Relaxed surfaces of As3Sc2Ca2Na11 (P-3m1)

Miller indices refer to the conventional cell with roughly a = 4.0 Å, c = 45.0 Å. A slab's termination, or an adsorbate's site, needn't be the most stable one. Unless it was free, the lattice is the bulk crystal's, which may come from another functional.

A (0001) slab (3 As, 2 Ca, 11 Na and 2 Sc atoms), relaxed in r2SCAN with the first 13 atoms held:
18
Lattice="3.9655 0 0 -1.9828 3.4343 0 0 0 57.735" pbc="T T F"
As 0 0 12.228
Sc 0 2.29 13.783
As 1.983 1.145 15.323
Ca 0 0 16.946
Na 0 2.29 20.324
Na 1.983 1.145 23.355
Na 0 0 26.321
Na 0 2.29 29.301
Na 1.983 1.145 32.289
Na 0 0 35.274
Na 0 2.29 38.259
Na 1.983 1.145 41.247
Na 0 0 44.228
Ca 0 0 7.556
As 0 2.29 9.133
Sc 1.983 1.145 10.697
Na 0 2.29 47.192
Na 1.983 1.145 50.106

A (0001) slab (3 As, 2 Ca, 11 Na and 2 Sc atoms), relaxed in r2SCAN with the first 14 atoms held:
18
Lattice="3.9655 0 0 -1.9828 3.4343 0 0 0 58.0809" pbc="T T F"
Na 0 2.29 13.456
Na 1.983 1.145 16.444
Na 0 0 19.429
Na 0 2.29 22.414
Na 1.983 1.145 25.402
Na 0 0 28.383
Na 0 2.29 31.348
Na 1.983 1.145 34.38
Ca 0 0 37.757
As 0 2.29 39.381
Sc 1.983 1.145 40.921
As 0 0 42.475
Sc 0 2.29 44.03
As 1.983 1.145 45.57
Na 1.983 1.145 7.583
Na 0 0 10.489
Ca 0 0 47.193
Na 0 2.29 50.379
